Relaxed structures from a DFT study of F on O's site in amorphous In-Zn oxide (In:Zn = 2:1)

They can include metastable forms and reference structures, such as a clean host or a free molecule. Learned potentials proposed many of the starting structures, and made any amorphous part.

A periodic cell (FIn48O95Zn24, charge +1), relaxed in r2SCAN:
168
Lattice="13.0218 0 0 0 13.0218 0 0 0 13.0218" pbc="T T T"
O 3.672 4.787 0.17
O 2.688 1.099 0.341
In 12.991 7.58 0.273
O 2.188 7.662 0.408
O 10.872 8.044 0.55
O 5.118 2.021 0.608
O 2.514 10.967 0.636
Zn 12.799 4.655 0.782
Zn 9.836 6.343 0.849
Zn 3.237 9.253 0.934
O 0.335 12.857 0.923
In 6.99 2.756 0.984
In 5.811 5.882 1.009
Zn 7.207 8.694 1.007
O 6.385 12.286 1.021
In 3.248 2.991 1.101
O 10.816 4.352 1.094
O 0.971 3.233 1.251
O 5.194 9.338 1.276
In 8.404 11.771 1.328
O 11.591 10.433 1.443
O 10.165 0.039 1.463
O 7.734 6.859 1.492
O 0.339 6.283 1.912
In 2.366 12.625 1.863
O 8.537 9.778 2.034
In 2.403 6.709 2.341
In 12.088 12.154 2.409
O 6.198 4.276 2.466
In 10.557 8.892 2.463
O 4.499 6.631 2.599
O 7.542 1.768 2.741
O 10.406 6.527 2.833
O 3.019 4.026 2.911
O 2.695 8.851 2.898
In 10.478 4.269 3.146
In 5.883 12.688 3.088
O 3.809 0.089 3.216
Zn 9.372 0.846 3.153
In 4.848 8.778 3.291
O 1.034 11.679 3.342
O 8.036 12.269 3.386
In 8.416 6.811 3.654
O 12.364 8.677 3.668
O 1.02 1.421 3.785
In 1.249 3.493 3.827
In 4.669 4.826 3.816
In 12.587 6.589 3.884
O 5.735 10.647 3.865
O 10.388 2.361 3.984
O 6.827 8.118 3.967
O 11.158 12.893 4.025
O 12.378 4.491 4.098
O 8.649 4.779 4.061
In 1.171 9.767 4.075
In 7.295 3.22 4.2
In 7.88 10.164 4.196
O 1.7 6.408 4.279
O 9.54 8.708 4.327
Zn 12.227 1.454 4.425
Zn 2.328 0.071 4.645
O 5.408 3.361 5.257
O 5.858 12.908 5.296
O 4.313 8.76 5.421
O 4.774 6.094 5.46
O 9.008 11.313 5.634
Zn 10.913 11.855 5.637
O 8.066 1.983 5.725
In 11.231 8.802 5.661
Zn 7.793 12.989 5.744
O 1.579 4.088 5.802
O 11.599 6.722 5.84
In 2.788 7.267 5.829
In 4.83 10.919 5.817
Zn 4.971 1.501 5.928
O 1.314 8.757 5.89
O 12.31 10.551 5.856
O 2.729 11.457 5.886
In 6.187 7.772 5.959
O 3.074 1.174 6.12
In 10.136 2.363 6.176
O 12.325 2.411 6.18
O 7.947 6.654 6.383
In 12.617 4.591 6.462
O 6.764 9.801 6.452
O 10.777 0.363 6.78
Zn 9.852 6.352 6.759
Zn 2.113 2.636 6.887
O 10.484 4.393 6.899
In 4.822 4.731 7.027
In 1.077 10.423 7.156
O 9.897 8.859 7.331
Zn 12.723 0.976 7.443
In 8.463 10.537 7.515
Zn 2.855 12.8 7.471
Zn 7.359 2.592 7.552
O 3.108 6.184 7.616
O 7.919 12.681 7.737
O 5.785 1.496 7.771
O 0.91 12.464 7.843
O 6.615 4.391 8.031
O 5.64 7.547 8.035
O 4.798 11.157 7.996
O 3.629 3.409 8.05
O 9.185 2.256 8.194
O 0.333 5.162 8.318
In 7.352 6.318 8.446
O 1.168 2.182 8.545
Zn 5.766 9.465 8.493
In 9.797 0.206 8.623
O 2.402 9.404 8.633
O 9.463 6.214 8.84
In 6.116 12.652 8.836
In 9.769 4.122 8.92
O 12.685 10.279 8.884
In 2.256 4.634 9.084
In 3.612 7.545 9.101
In 10.918 9.222 9.073
O 3.607 0.073 9.25
Zn 4.773 2.216 9.186
O 9.788 11.117 9.179
O 11.735 0.825 9.28
O 7.08 10.617 9.298
O 12.147 7.693 9.811
In 13.008 12.222 9.807
In 3.563 10.953 9.922
Zn 2.388 1.425 9.957
In 12.738 2.523 10.137
In 0.846 8.96 10.119
O 3.949 5.439 10.248
O 4.633 9.029 10.189
O 11.293 4.065 10.315
In 12.746 5.74 10.261
O 1.896 7.155 10.431
O 8.467 3.707 10.527
O 7.345 6.932 10.468
O 6.303 0.895 10.559
F 9.239 0.558 10.689
O 1.11 4.032 10.75
Zn 9.435 7.063 10.696
O 1.599 11.033 10.694
O 3.931 2.39 10.899
O 9.815 8.959 10.91
In 8.345 10.51 10.868
O 0.894 0.875 11.036
Zn 7.753 2 11.019
Zn 6.031 8.171 11.303
Zn 7.585 5.234 11.415
Zn 4.675 4.086 11.561
O 4.634 11.73 11.6
O 11.902 11.795 11.67
In 3.133 6.435 11.994
In 4.692 0.711 12.079
O 9.408 5.729 12.106
O 0.005 9.3 12.14
O 11.635 2.048 12.198
In 10.133 3.682 12.191
O 12.612 5.853 12.309
O 7.028 9.586 12.257
In 10.504 0.285 12.432
O 5.052 7.097 12.533
In 10.955 9.932 12.48
O 9.314 11.43 12.454
O 6.39 4.348 12.587
In 0.783 11.23 12.605
O 8.652 2.193 12.805
In 0.615 1.662 12.971
Zn 5.565 10.808 13.01

A periodic cell (FIn48O95Zn24, charge +1), relaxed in HSE06:
168
Lattice="13.0218 0 0 0 13.0218 0 0 0 13.0218" pbc="T T T"
O 3.641 4.793 0.179
In 0.017 7.593 0.253
O 2.673 1.097 0.364
O 2.199 7.679 0.417
O 10.933 8.052 0.542
O 5.107 2.031 0.577
O 2.488 10.967 0.64
Zn 12.836 4.669 0.779
Zn 10.036 6.292 0.794
O 0.316 12.844 0.91
In 6.958 2.787 0.993
In 5.764 5.89 1.01
Zn 7.185 8.72 0.997
Zn 3.251 9.275 0.953
In 3.236 2.989 1.102
O 10.854 4.329 1.093
O 6.409 12.265 1.052
O 0.985 3.229 1.214
O 5.193 9.371 1.312
In 8.424 11.773 1.333
O 10.161 0.041 1.434
O 11.55 10.44 1.447
O 7.632 6.884 1.477
O 0.353 6.311 1.911
In 2.348 12.615 1.859
O 8.541 9.783 2.032
In 2.394 6.772 2.357
In 12.087 12.141 2.402
O 6.176 4.296 2.475
In 10.575 8.875 2.451
O 4.468 6.623 2.614
O 7.618 1.859 2.722
O 10.395 6.527 2.782
O 2.712 8.872 2.918
O 3.044 3.917 2.957
Zn 9.379 0.89 3.11
In 10.486 4.275 3.146
In 5.865 12.601 3.1
O 3.807 0.021 3.199
In 4.87 8.76 3.312
O 1.016 11.657 3.322
O 8.027 12.288 3.382
In 8.386 6.806 3.518
O 12.372 8.658 3.663
O 1.018 1.421 3.798
In 4.653 4.815 3.822
In 1.255 3.478 3.858
In 12.611 6.584 3.895
O 5.771 10.607 3.914
O 10.4 2.381 3.991
O 8.654 4.81 4.034
O 6.844 8.103 4.004
O 11.159 12.891 4.002
O 12.39 4.498 4.074
In 1.158 9.763 4.067
In 7.31 3.249 4.201
In 7.91 10.152 4.165
O 1.716 6.42 4.285
O 9.549 8.694 4.292
Zn 12.219 1.452 4.426
Zn 2.367 0.079 4.647
O 5.434 3.369 5.259
O 5.847 12.891 5.285
O 4.338 8.743 5.43
O 4.763 6.078 5.465
O 8.991 11.278 5.623
Zn 10.901 11.851 5.616
O 8.072 1.997 5.717
In 11.202 8.785 5.65
Zn 7.786 12.985 5.723
O 1.543 4.089 5.816
O 11.579 6.716 5.82
In 2.801 7.28 5.831
Zn 4.982 1.501 5.92
O 1.347 8.782 5.876
O 12.285 10.52 5.857
In 4.84 10.899 5.85
O 2.757 11.462 5.898
In 6.205 7.758 5.989
O 3.08 1.194 6.124
In 10.133 2.356 6.18
O 12.305 2.41 6.182
In 12.601 4.578 6.48
O 7.92 6.639 6.468
O 6.738 9.778 6.538
O 10.768 0.355 6.774
Zn 9.826 6.324 6.76
Zn 2.109 2.646 6.903
O 10.485 4.38 6.914
In 4.823 4.738 7.032
In 1.069 10.42 7.148
O 9.906 8.87 7.337
Zn 12.708 0.973 7.449
Zn 7.357 2.597 7.544
In 8.469 10.534 7.516
Zn 2.847 12.806 7.467
O 3.105 6.219 7.621
O 7.936 12.676 7.72
O 5.79 1.485 7.769
O 0.897 12.445 7.825
O 6.588 4.384 8.05
O 4.809 11.192 8.021
O 3.606 3.444 8.055
O 5.63 7.534 8.06
O 9.188 2.251 8.192
O 0.327 5.184 8.315
O 1.133 2.161 8.536
In 7.331 6.298 8.486
Zn 5.788 9.479 8.498
In 9.8 0.2 8.617
O 2.398 9.424 8.628
In 6.153 12.656 8.83
In 9.763 4.108 8.934
O 9.449 6.184 8.861
O 12.687 10.273 8.884
In 2.251 4.689 9.085
In 3.612 7.581 9.096
In 10.928 9.219 9.07
Zn 4.737 2.199 9.154
O 9.793 11.113 9.168
O 3.575 0.092 9.252
O 11.731 0.805 9.286
O 7.101 10.64 9.316
O 12.164 7.694 9.806
In 13.015 12.216 9.788
In 3.57 10.978 9.918
Zn 2.361 1.44 9.96
In 12.731 2.515 10.135
In 0.852 8.967 10.107
O 4.636 9.057 10.175
O 11.288 4.043 10.32
O 3.928 5.45 10.261
In 12.716 5.729 10.255
O 1.929 7.2 10.442
O 8.462 3.697 10.526
O 7.341 6.917 10.494
O 6.304 0.878 10.552
F 9.257 0.554 10.702
O 1.09 4.042 10.711
Zn 9.417 7.055 10.699
O 1.603 11.048 10.677
O 3.926 2.389 10.885
O 9.832 8.955 10.906
In 8.363 10.497 10.871
O 0.872 0.884 11.045
Zn 7.752 1.986 11.037
Zn 6.017 8.169 11.304
Zn 7.602 5.215 11.451
Zn 4.644 4.09 11.569
O 4.596 11.754 11.621
O 11.918 11.775 11.654
In 3.134 6.45 11.999
In 4.681 0.731 12.051
O 9.434 5.704 12.109
O 0.022 9.313 12.134
O 11.619 2.023 12.204
In 10.123 3.644 12.199
O 7.019 9.599 12.243
O 12.628 5.873 12.303
In 10.545 0.237 12.415
In 10.976 9.923 12.474
O 9.331 11.406 12.454
O 6.357 4.373 12.598
O 5.022 7.126 12.551
In 0.798 11.24 12.577
O 8.608 2.242 12.817
In 0.606 1.65 12.978
Zn 5.578 10.831 13.001
